Relaxed surfaces of InVF3 (Pm-3m)

Miller indices refer to the conventional cell with roughly a = 4.2 Å. A slab's termination, or an adsorbate's site, needn't be the most stable one. Unless it was free, the lattice is the bulk crystal's, which may come from another functional.

A (100) slab (18 F, 6 In and 6 V atoms), relaxed in r2SCAN+rVV10 with the first 10 atoms held:
30
Lattice="5.8783 0 0 0 5.8783 0 0 0 24.9514" pbc="T T F"
V 0 0 11.437
F 1.47 1.47 11.437
F 4.409 1.47 11.437
V 2.939 2.939 11.437
F 1.47 4.409 11.437
F 4.409 4.409 11.437
F 0 0 13.515
In 2.939 0 13.515
In 0 2.939 13.515
F 2.939 2.939 13.515
F 1.469 1.469 7.249
F 4.408 1.469 7.248
F 1.469 4.409 7.246
F 4.408 4.409 7.246
V 5.877 0 7.336
V 2.938 2.939 7.336
In 2.939 0 9.288
In 0 2.938 9.288
F 0 0.001 9.356
F 2.939 2.939 9.356
V 2.946 2.946 15.602
F 1.251 4.191 15.62
F 4.19 4.631 15.62
V 0.007 5.876 15.602
F 1.614 1.335 15.66
F 4.553 1.608 15.66
F 2.825 3.33 17.616
F 5.764 5.495 17.617
In 0.455 3.081 17.803
In 3.394 5.744 17.803

A (100) slab (18 F, 6 In and 6 V atoms), relaxed in r2SCAN+rVV10:
30
Lattice="5.8783 0 0 0 5.8783 0 0 0 27.0297" pbc="T T F"
In 5.877 3.505 7.205
F 5.877 5.688 7.342
F 1.409 4.261 9.159
F 4.466 4.261 9.159
V 5.877 5.857 9.336
V 2.938 2.872 9.398
F 1.445 1.472 9.45
F 4.43 1.472 9.45
F 5.877 0.056 11.433
In 5.877 2.84 11.39
F 2.938 2.932 11.423
In 2.938 5.853 11.409
F 1.503 1.434 13.504
F 4.372 1.434 13.504
V 2.938 2.939 13.504
F 1.511 4.442 13.504
F 4.364 4.442 13.504
V 5.877 5.865 13.504
F 5.877 0.056 15.575
In 5.877 2.84 15.618
F 2.938 2.932 15.585
In 2.938 5.853 15.598
F 1.445 1.472 17.557
F 4.43 1.472 17.557
V 2.938 2.872 17.609
V 5.877 5.857 17.671
F 1.409 4.261 17.848
F 4.466 4.261 17.848
F 5.877 5.688 19.665
In 5.877 3.505 19.803

A (210) slab (36 F, 12 In and 12 V atoms), relaxed in r2SCAN+rVV10:
60
Lattice="8.3131 0 0 -4.1566 9.2944 0 0 0 25.7132" pbc="T T F"
F 4.284 0.366 7.373
In 5.852 5.334 7.375
F 4.006 6.433 8.218
In -1.551 8.483 8.288
F 2.188 1.993 8.375
F 6.386 2.074 8.419
F 0.238 6.961 8.506
In 2.276 8.199 8.538
V 4.295 1.963 8.565
V 0.139 2.129 8.616
F 0.042 4.053 8.729
F 4.328 3.923 8.881
F -2.076 5.646 9.75
F 4.003 0.467 9.932
F 0.104 0.807 10.031
V 0.022 5.646 10.061
V 4.142 5.622 10.077
F 2.081 5.569 10.302
In 6.211 2.79 11.131
In 2.149 2.939 11.137
F 4.039 7.411 11.065
F 0.052 7.307 11.291
F -0.074 4.423 11.781
F 6.224 0.064 11.92
F 4.222 4.561 11.886
V -0.013 9.254 11.946
V 4.155 9.27 11.911
F -2.084 9.254 12.101
F 4.129 1.872 12.834
In 2.087 6.561 12.829
F 0.028 1.846 12.879
In -2.087 6.452 12.884
F 2.084 3.758 13.612
V 4.158 3.742 13.802
F 6.246 3.654 13.793
V 0.013 3.758 13.767
F 4.091 8.451 13.827
F 0.074 8.589 13.932
F -0.052 5.705 14.422
In 2.008 0.779 14.576
In 6.259 0.928 14.582
F 4.274 5.601 14.648
F -2.081 7.443 15.411
V 4.171 7.39 15.637
F 4.052 2.911 15.683
V -0.022 7.366 15.652
F 0.154 3.251 15.781
F 2.076 7.366 15.964
F 3.985 9.089 16.832
F -0.042 8.959 16.984
V 4.017 1.588 17.097
V -0.138 1.754 17.149
In 6.037 4.814 17.175
F -0.238 6.051 17.207
F 6.084 1.644 17.295
F 1.969 1.724 17.338
In 1.551 4.529 17.425
F 4.307 6.579 17.496
F -0.128 3.352 18.34
In 2.461 7.678 18.338

A (310) slab (48 F, 16 In and 16 V atoms), relaxed in r2SCAN+rVV10 with the first 24 atoms held:
80
Lattice="8.3131 0 0 0 13.1442 0 0 0 25.0754" pbc="T T F"
F 0 3.286 11.223
F 4.157 3.286 11.223
F 0 9.858 11.223
F 4.157 9.858 11.223
In 2.078 5.258 11.88
In 6.235 5.258 11.88
V 0 11.83 11.88
F 2.078 11.83 11.88
V 4.157 11.83 11.88
F 6.235 11.83 11.88
F 0 0.657 12.538
F 4.157 0.657 12.538
F 0 7.229 12.538
F 4.157 7.229 12.538
V 0 2.629 13.195
F 2.078 2.629 13.195
V 4.157 2.629 13.195
F 6.235 2.629 13.195
In 2.078 9.201 13.195
In 6.235 9.201 13.195
F 0 4.6 13.852
F 4.157 4.6 13.852
F 0 11.173 13.852
F 4.157 11.173 13.852
F 0 11.759 7.448
F 4.157 11.759 7.448
F 0 2.401 7.942
F 4.157 2.401 7.942
In 2.078 7.083 8.04
In 6.235 7.083 8.04
F 2.078 0.292 8.143
F 6.235 0.292 8.143
V 0 0.442 8.221
V 4.157 0.442 8.221
In 2.078 10.83 8.513
In 6.235 10.83 8.513
F 0 8.269 8.565
F 4.157 8.269 8.565
V 0 3.899 9.266
V 4.157 3.899 9.266
F 2.078 3.957 9.262
F 6.235 3.957 9.262
F 0 5.857 9.95
F 4.157 5.857 9.95
F 0 12.491 9.93
F 4.157 12.491 9.93
F 2.078 7.782 10.374
F 6.235 7.782 10.374
In 2.078 1.381 10.648
In 6.235 1.381 10.648
V 0 7.886 10.576
V 4.157 7.886 10.576
In 2.078 12.992 14.377
In 6.235 12.992 14.377
V 0 6.56 14.49
V 4.157 6.56 14.49
F 2.078 6.439 14.601
F 6.235 6.439 14.601
F 0 8.546 15.03
F 4.157 8.546 15.03
F 0 2.118 15.191
F 4.157 2.118 15.191
V 0 10.426 15.848
V 4.157 10.426 15.848
F 2.078 10.267 15.883
F 6.235 10.267 15.883
In 2.078 4.512 16.216
In 6.235 4.512 16.216
F 0 5.816 16.39
F 4.157 5.816 16.39
V 0 0.973 16.744
V 4.157 0.973 16.744
F 2.078 1.065 16.904
F 6.235 1.065 16.904
F 0 12.218 16.859
F 4.157 12.218 16.859
In 2.078 8.246 17.468
In 6.235 8.246 17.468
F 0 9.488 17.639
F 4.157 9.488 17.639

A (110) slab (24 F, 8 In and 8 V atoms), relaxed in r2SCAN+rVV10:
40
Lattice="5.8783 0 0 0 8.3131 0 0 0 26.3165" pbc="T T F"
F 1.59 0 7.545
F 4.288 0 7.545
In 2.939 1.817 8.099
In 2.939 6.496 8.099
F 0 2.113 8.807
F 0 6.2 8.807
V 0 0 8.85
V 0 4.157 9.005
F 1.587 4.157 10.107
F 4.291 4.157 10.107
F 1.537 0 10.218
F 4.341 0 10.218
V 2.939 4.157 11.649
V 2.939 0 11.707
In 0 1.995 11.744
F 2.939 2.079 11.724
F 2.939 6.234 11.724
In 0 6.318 11.744
F 1.4 0 13.122
F 4.478 0 13.122
F 1.539 4.157 13.195
F 4.339 4.157 13.195
F 0 2.077 14.593
In 2.939 2.161 14.572
V 0 4.157 14.61
F 0 6.236 14.593
In 2.939 6.152 14.572
V 0 0 14.668
F 1.402 4.157 16.098
F 4.476 4.157 16.098
F 1.352 0 16.209
F 4.527 0 16.209
V 2.939 0 17.312
F 2.939 2.043 17.51
V 2.939 4.157 17.466
F 2.939 6.27 17.51
In 0 2.34 18.218
In 0 5.973 18.218
F 1.349 4.157 18.772
F 4.529 4.157 18.772

A (310) slab (48 F, 16 In and 16 V atoms), relaxed in r2SCAN+rVV10 with the first 24 atoms held:
80
Lattice="8.3131 0 0 0 13.1442 0 0 0 25.0754" pbc="T T F"
F 0 3.286 11.223
F 4.157 3.286 11.223
F 0 9.858 11.223
F 4.157 9.858 11.223
V 0 5.258 11.88
F 2.078 5.258 11.88
V 4.157 5.258 11.88
F 6.235 5.258 11.88
In 2.078 11.83 11.88
In 6.235 11.83 11.88
F 0 0.657 12.538
F 4.157 0.657 12.538
F 0 7.229 12.538
F 4.157 7.229 12.538
In 2.078 2.629 13.195
In 6.235 2.629 13.195
V 0 9.201 13.195
F 2.078 9.201 13.195
V 4.157 9.201 13.195
F 6.235 9.201 13.195
F 0 4.6 13.852
F 4.157 4.6 13.852
F 0 11.173 13.852
F 4.157 11.173 13.852
F 0 11.714 7.526
F 0 4.677 7.659
In 1.888 13.119 7.912
In 6.425 13.119 7.912
V 0 6.632 8.093
F 2.126 6.692 8.062
F 6.187 6.692 8.062
F 4.157 8.851 8.121
V 4.157 6.918 8.296
F 0 1.51 8.506
F 0 8.607 8.643
F 4.157 2.119 8.687
In 2.005 3.702 8.941
In 6.309 3.702 8.941
V 0 10.569 9.247
F 2.096 10.648 9.232
F 6.217 10.648 9.232
V 4.157 10.52 9.29
F 4.157 5.741 9.84
F 0 6.143 10.036
F 4.157 12.449 9.985
F 0 12.479 10.032
F 2.067 1.251 10.481
V 4.157 1.327 10.546
F 6.247 1.251 10.481
V 0 1.308 10.579
In 1.974 7.952 10.603
In 6.339 7.952 10.603
V 4.157 0.007 14.497
In 2.183 6.507 14.472
In 6.13 6.507 14.472
V 0 13.131 14.53
F 2.09 0.063 14.594
F 6.223 0.063 14.594
F 4.157 1.98 15.044
F 4.157 8.316 15.039
F 0 2.009 15.09
F 0 8.718 15.235
F 2.06 3.81 15.844
F 6.253 3.81 15.844
V 0 3.938 15.785
V 4.157 3.89 15.828
In 2.152 10.757 16.135
In 6.161 10.757 16.135
F 4.157 5.851 16.433
F 0 12.339 16.389
F 4.157 12.949 16.569
V 0 7.54 16.779
F 0 5.607 16.954
F 2.03 7.766 17.014
V 4.157 7.827 16.983
F 6.283 7.766 17.014
In 2.268 1.34 17.163
In 6.045 1.34 17.163
F 4.157 9.782 17.417
F 4.157 2.744 17.55

A (111) slab (36 F, 12 In and 12 V atoms), relaxed in r2SCAN+rVV10 with the first 22 atoms held:
60
Lattice="5.8783 0 0 0 10.1815 0 0 0 28.9588" pbc="T T F"
V 2.939 1.697 12.08
V 0 6.788 12.08
F 1.47 0.848 13.279
F 4.409 0.848 13.279
In 0 3.394 13.279
F 2.939 3.394 13.279
F 1.47 5.939 13.279
F 4.409 5.939 13.279
F 0 8.485 13.279
In 2.939 8.485 13.279
V 0 0 14.479
V 2.939 5.091 14.479
F 0 1.697 15.679
In 2.939 1.697 15.679
F 1.47 4.242 15.679
F 4.409 4.242 15.679
In 0 6.788 15.679
F 2.939 6.788 15.679
F 1.47 9.333 15.679
F 4.409 9.333 15.679
V 0 3.394 16.879
V 2.939 8.485 16.879
V 0 10.125 8.072
In 0 6.207 8.22
F 1.567 9.129 8.284
F 4.311 9.129 8.284
F 0 1.807 8.425
In 2.939 2.39 8.366
F 1.45 4.195 8.607
F 4.429 4.195 8.607
F 2.939 6.686 8.793
V 2.939 8.481 9.693
V 0 3.368 9.789
In 2.939 5.263 10.608
F 1.554 2.423 10.735
F 4.324 2.423 10.735
F 0 5.262 10.668
F 2.939 0.002 10.888
F 1.436 7.775 10.949
F 4.442 7.775 10.949
In 0 10.075 11.092
In 0 0.106 17.867
F 1.436 2.406 18.009
F 4.442 2.406 18.009
F 2.939 10.179 18.071
F 1.554 7.759 18.224
F 4.324 7.759 18.224
F 0 4.919 18.291
In 2.939 4.918 18.35
V 0 6.813 19.17
V 2.939 1.701 19.266
F 2.939 3.495 20.166
F 1.45 5.987 20.352
F 4.429 5.987 20.352
F 0 8.375 20.534
In 2.939 7.792 20.592
F 1.567 1.053 20.674
F 4.311 1.053 20.674
In 0 3.975 20.739
V 0 0.056 20.887

A (100) slab (30 F, 10 In and 10 V atoms), relaxed in r2SCAN+rVV10 with the first 20 atoms held:
50
Lattice="5.8783 0 0 0 5.8783 0 0 0 33.2646" pbc="T T F"
F 0 0 13.515
In 2.939 0 13.515
In 0 2.939 13.515
F 2.939 2.939 13.515
V 0 0 15.593
F 1.47 1.47 15.593
F 4.409 1.47 15.593
V 2.939 2.939 15.593
F 1.47 4.409 15.593
F 4.409 4.409 15.593
F 0 0 17.671
In 2.939 0 17.671
In 0 2.939 17.671
F 2.939 2.939 17.671
V 0 0 19.75
F 1.47 1.47 19.75
F 4.409 1.47 19.75
V 2.939 2.939 19.75
F 1.47 4.409 19.75
F 4.409 4.409 19.75
F 1.466 4.407 7.25
V 5.877 0 7.342
F 1.467 1.472 7.252
F 4.41 1.472 7.252
V 2.938 2.94 7.342
F 4.41 4.407 7.25
In 2.938 0.001 9.3
In 5.877 2.939 9.277
F 5.877 0.002 9.362
F 2.939 2.938 9.362
V 0 0 11.444
F 1.472 1.467 11.432
F 4.406 1.467 11.432
V 2.939 2.939 11.444
F 1.472 4.412 11.433
F 4.406 4.411 11.433
In 2.913 0.042 21.829
F 0.02 0.15 21.83
F 2.958 2.788 21.83
In 5.852 2.896 21.829
V 2.954 2.946 23.913
F 1.265 4.192 23.93
F 4.204 4.624 23.93
V 0.015 5.87 23.913
F 1.624 1.33 23.963
F 4.563 1.607 23.963
F 2.836 3.356 25.923
F 5.775 5.459 25.923
In 0.461 3.077 26.116
In 3.4 5.738 26.116
